Relaxed surfaces of Y2Ge2O7 (Fd-3m)

Miller indices refer to the conventional cell with roughly a = 9.9 Å. A slab's termination, or an adsorbate's site, needn't be the most stable one. Unless it was free, the lattice is the bulk crystal's, which may come from another functional.

A (110) slab (12 Ge, 42 O and 12 Y atoms), relaxed in r2SCAN:
66
Lattice="7.0109 0 0 0 9.915 0 0 0 26.4981" pbc="T T F"
O 3.791 8.499 7.723
O 6.725 8.499 7.723
Y 1.753 7.225 8.009
Ge 5.258 7.495 8.213
O 3.87 6.104 8.379
O 6.647 6.104 8.379
Y 0 0.014 9.638
Y 3.505 0.014 9.638
O 5.258 1.198 9.628
O 1.753 5.569 9.588
O 1.753 1.496 9.706
O 1.753 8.524 9.66
O 5.258 4.309 9.885
Ge 3.599 5.116 9.885
Ge 6.917 5.116 9.885
O 5.258 8.189 9.878
O 0.36 3.717 11.03
O 3.146 3.717 11.03
O 3.799 6.279 11.252
O 6.717 6.279 11.252
Ge 1.753 2.412 11.351
Y 5.258 2.47 11.353
Y 1.753 7.593 11.582
Ge 5.258 7.55 11.6
O 0.311 1.308 11.834
O 3.194 1.308 11.834
O 3.83 8.752 11.863
O 6.687 8.752 11.863
Ge 3.524 0.117 13.249
Ge 6.992 0.117 13.249
O 5.258 0.804 13.249
O 1.753 3.279 13.249
O 5.258 3.697 13.249
Y 0.048 4.871 13.249
Y 3.457 4.871 13.249
O 1.753 6.221 13.249
O 5.258 6.738 13.249
O 1.753 9.26 13.249
O 3.83 8.752 14.635
O 6.687 8.752 14.635
O 0.311 1.308 14.664
O 3.194 1.308 14.664
Y 1.753 7.593 14.916
Ge 5.258 7.55 14.898
Ge 1.753 2.412 15.147
Y 5.258 2.47 15.145
O 3.799 6.279 15.247
O 6.717 6.279 15.247
O 0.36 3.717 15.468
O 3.146 3.717 15.468
O 5.258 4.309 16.613
Ge 3.599 5.116 16.613
Ge 6.917 5.116 16.613
O 5.258 8.189 16.62
O 1.753 1.496 16.792
O 1.753 8.524 16.838
Y 0 0.014 16.86
Y 3.505 0.014 16.86
O 5.258 1.198 16.87
O 1.753 5.569 16.91
O 3.87 6.104 18.119
O 6.647 6.104 18.119
Ge 5.258 7.495 18.285
Y 1.753 7.225 18.489
O 3.791 8.499 18.775
O 6.725 8.499 18.775
